Relaxed structures: P4/mmm FeNi(001) on Pm-3m SrTiO3(100)

5 cells of FeNi(001) on 2 of SrTiO3(100), with [2-10] along [011]; the film is strained by −1.2% and −1.2% in the plane and +1.3% along its normal. The learned potential PET-MAD placed the film on the substrate, for up to three pairs of terminations. DFT then relaxed up to 6 Å on each side of the interface, with the rest of the substrate held and the rest of the film rigid, and the same atoms of each slab alone.

The interface (20 Fe, 20 Ni, 30 O, 10 Sr and 10 Ti atoms), relaxed in r2SCAN+rVV10:
90
Lattice="3.902 3.902 0 -3.902 3.902 0 0 0 46.08" pbc="T T F"
O 1.948 1.948 6.983
O 1.948 5.85 6.983
Sr -3.898 3.904 7.192
Sr 0.004 3.904 7.192
O -0.001 1.949 8.929
Ti -1.95 1.952 8.884
Ti 1.952 1.952 8.884
O -1.952 3.9 8.928
O 1.95 3.9 8.928
O -0.001 5.851 8.929
O 1.95 1.949 10.895
Sr -3.9 3.903 10.937
Sr 0.002 3.903 10.937
O 1.95 5.851 10.895
Ti -1.951 1.951 12.83
O 0 1.951 12.83
Ti 1.951 1.951 12.83
O -1.951 3.902 12.83
O 1.951 3.902 12.83
O 0 5.853 12.83
Sr 0 0 14.781
O -1.951 1.951 14.781
O 1.951 1.951 14.781
Sr 0 3.902 14.781
Ti -1.951 1.951 16.732
O 0 1.951 16.732
Ti 1.951 1.951 16.732
O -1.951 3.902 16.732
O 1.951 3.902 16.732
O 0 5.853 16.732
Sr 0 0 18.683
O -1.951 1.951 18.683
O 1.951 1.951 18.683
Sr 0 3.902 18.683
O 1.944 3.902 20.537
O 0 1.945 20.612
Ti 1.944 1.964 20.621
Ti 1.959 5.84 20.621
O -1.944 3.902 20.689
O 0 5.86 20.693
Sr 0.013 3.903 22.546
Sr 3.892 3.902 22.548
O 1.874 2.109 22.583
O 2.028 5.696 22.583
O -1.948 3.903 24.164
Ti -1.947 1.985 24.519
Ti -1.955 5.82 24.518
O 1.949 3.903 24.628
O 0 5.858 24.785
O 0.001 1.949 24.957
Fe 1.95 3.904 26.551
Fe -0.427 4.747 26.632
Fe 0.427 6.963 26.631
Fe 1.116 1.574 26.832
Fe -1.116 2.331 26.831
Ni -1.951 3.904 28.441
Ni 1.165 5.459 28.447
Ni -1.165 6.251 28.447
Ni -0.414 0.738 28.481
Ni 0.413 3.167 28.481
Fe 1.167 1.562 30.255
Fe -1.167 2.344 30.255
Fe 1.951 3.904 30.28
Fe -0.397 4.69 30.268
Fe 0.397 7.019 30.268
Ni -0.39 0.782 32.054
Ni 0.39 3.123 32.054
Ni -1.951 3.904 32.054
Ni 1.171 5.465 32.054
Ni -1.171 6.245 32.054
Fe 1.171 1.563 33.846
Fe -1.171 2.343 33.846
Fe 1.951 3.904 33.846
Fe -0.39 4.684 33.846
Fe 0.39 7.026 33.846
Ni -0.39 0.782 35.637
Ni 0.39 3.123 35.637
Ni -1.951 3.904 35.637
Ni 1.171 5.465 35.637
Ni -1.171 6.245 35.637
Fe 1.171 1.563 37.428
Fe -1.171 2.343 37.428
Fe 1.951 3.904 37.428
Fe -0.39 4.684 37.428
Fe 0.39 7.026 37.428
Ni -0.39 0.782 39.22
Ni 0.39 3.123 39.22
Ni -1.951 3.904 39.22
Ni 1.171 5.465 39.22
Ni -1.171 6.245 39.22

The strained slab of P4/mmm FeNi(001) alone (20 Fe and 20 Ni atoms), relaxed in r2SCAN+rVV10:
40
Lattice="3.902 3.902 0 -3.902 3.902 0 0 0 25.6" pbc="T T F"
Fe 1.173 1.563 6.538
Fe -1.168 2.344 6.538
Fe 1.954 3.904 6.538
Fe -0.387 4.685 6.538
Fe 0.393 7.026 6.538
Ni -0.387 0.783 8.311
Ni 0.393 3.124 8.311
Ni -1.948 3.904 8.311
Ni 1.173 5.465 8.311
Ni -1.168 6.246 8.311
Fe 1.173 1.563 10.111
Fe -1.168 2.344 10.111
Fe 1.954 3.904 10.111
Fe -0.387 4.685 10.111
Fe 0.393 7.026 10.111
Ni -0.387 0.783 11.904
Ni 0.393 3.124 11.904
Ni -1.948 3.904 11.904
Ni 1.173 5.465 11.904
Ni -1.168 6.245 11.904
Fe 1.173 1.563 13.696
Fe -1.168 2.344 13.696
Fe 1.954 3.904 13.696
Fe -0.387 4.685 13.696
Fe 0.393 7.026 13.696
Ni -0.387 0.783 15.487
Ni 0.393 3.124 15.487
Ni -1.948 3.904 15.487
Ni 1.173 5.465 15.487
Ni -1.168 6.245 15.487
Fe 1.173 1.563 17.278
Fe -1.168 2.344 17.278
Fe 1.954 3.904 17.278
Fe -0.387 4.685 17.278
Fe 0.393 7.026 17.278
Ni -0.387 0.783 19.07
Ni 0.393 3.124 19.07
Ni -1.948 3.904 19.07
Ni 1.173 5.465 19.07
Ni -1.168 6.245 19.07

The interface (20 Fe, 20 Ni, 30 O, 10 Sr and 10 Ti atoms), relaxed in r2SCAN+rVV10:
90
Lattice="3.902 3.902 0 -3.902 3.902 0 0 0 46.08" pbc="T T F"
O 1.948 1.948 6.979
O 1.948 5.85 6.979
Sr -3.898 3.904 7.188
Sr 0.004 3.904 7.188
O -0.001 1.949 8.925
Ti -1.95 1.952 8.88
Ti 1.952 1.952 8.88
O -1.952 3.9 8.924
O 1.95 3.9 8.924
O -0.001 5.851 8.925
O 1.95 1.949 10.891
Sr -3.9 3.903 10.933
Sr 0.002 3.903 10.933
O 1.95 5.851 10.891
Ti -1.951 1.951 12.826
O 0 1.951 12.826
Ti 1.951 1.951 12.826
O -1.951 3.902 12.826
O 1.951 3.902 12.826
O 0 5.853 12.826
Sr 0 0 14.777
O -1.951 1.951 14.777
O 1.951 1.951 14.777
Sr 0 3.902 14.777
Ti -1.951 1.951 16.728
O 0 1.951 16.728
Ti 1.951 1.951 16.728
O -1.951 3.902 16.728
O 1.951 3.902 16.728
O 0 5.853 16.728
Sr 0 0 18.679
O -1.951 1.951 18.679
O 1.951 1.951 18.679
Sr 0 3.902 18.679
O 0.003 1.863 20.63
Ti -1.954 1.954 20.614
Ti 1.948 1.954 20.632
O -1.861 3.9 20.628
O 1.868 3.9 20.628
O 0.003 5.937 20.626
Sr -3.9 3.903 22.566
Sr -0.001 3.903 22.566
O -1.943 5.851 22.597
O 1.952 5.85 22.577
Ti -1.95 1.949 24.487
Ti 1.952 1.952 24.562
O -0.005 2.31 24.55
O -2.307 3.887 24.553
O 2.323 3.911 24.554
O 0.019 5.486 24.556
Ni -0.276 2.643 26.468
Ni -2.636 3.608 26.47
Ni 2.662 4.186 26.469
Ni 0.303 5.149 26.471
Ni -1.935 5.847 26.886
Fe -1.936 1.945 28.219
Fe 0.336 1.138 28.342
Fe 1.158 3.575 28.341
Fe -1.128 4.216 28.343
Fe -0.305 6.656 28.342
Ni -0.38 2.716 30.119
Ni -2.707 3.5 30.119
Ni 2.738 4.291 30.119
Ni 0.411 5.075 30.119
Ni -1.935 5.847 30.068
Fe 0.406 1.164 31.895
Fe -1.935 1.945 31.895
Fe 1.187 3.506 31.895
Fe -1.155 4.286 31.895
Fe -0.374 6.627 31.895
Ni -0.374 2.725 33.687
Ni -2.715 3.506 33.687
Ni 2.747 4.286 33.687
Ni 0.406 5.066 33.687
Ni -1.935 5.847 33.687
Fe 0.406 1.164 35.478
Fe -1.935 1.945 35.478
Fe 1.187 3.506 35.478
Fe -1.155 4.286 35.478
Fe -0.374 6.627 35.478
Ni -0.374 2.725 37.269
Ni -2.715 3.506 37.269
Ni 2.747 4.286 37.269
Ni 0.406 5.066 37.269
Ni -1.935 5.847 37.269
Fe 0.406 1.164 39.061
Fe -1.935 1.945 39.061
Fe 1.187 3.506 39.061
Fe -1.155 4.286 39.061
Fe -0.374 6.627 39.061

The strained slab of P4/mmm FeNi(001) alone (20 Fe and 20 Ni atoms), relaxed in r2SCAN+rVV10:
40
Lattice="3.902 3.902 0 -3.902 3.902 0 0 0 25.6" pbc="T T F"
Ni -0.366 2.721 6.58
Ni -2.707 3.501 6.58
Ni 2.756 4.282 6.58
Ni 0.415 5.062 6.58
Ni -1.927 5.842 6.58
Fe 0.414 1.16 8.312
Fe -1.927 1.94 8.312
Fe 1.195 3.501 8.312
Fe -1.146 4.282 8.312
Fe -0.366 6.623 8.312
Ni -0.366 2.721 10.115
Ni -2.707 3.501 10.115
Ni 2.756 4.282 10.115
Ni 0.414 5.062 10.115
Ni -1.927 5.842 10.115
Fe 0.414 1.16 11.904
Fe -1.927 1.94 11.904
Fe 1.195 3.501 11.904
Fe -1.146 4.282 11.904
Fe -0.366 6.623 11.904
Ni -0.366 2.721 13.696
Ni -2.707 3.501 13.696
Ni 2.756 4.282 13.696
Ni 0.414 5.062 13.696
Ni -1.927 5.842 13.696
Fe 0.414 1.16 15.487
Fe -1.927 1.94 15.487
Fe 1.195 3.501 15.487
Fe -1.146 4.282 15.487
Fe -0.366 6.623 15.487
Ni -0.366 2.721 17.278
Ni -2.707 3.501 17.278
Ni 2.756 4.282 17.278
Ni 0.414 5.062 17.278
Ni -1.927 5.842 17.278
Fe 0.414 1.16 19.07
Fe -1.927 1.94 19.07
Fe 1.195 3.501 19.07
Fe -1.146 4.282 19.07
Fe -0.366 6.623 19.07
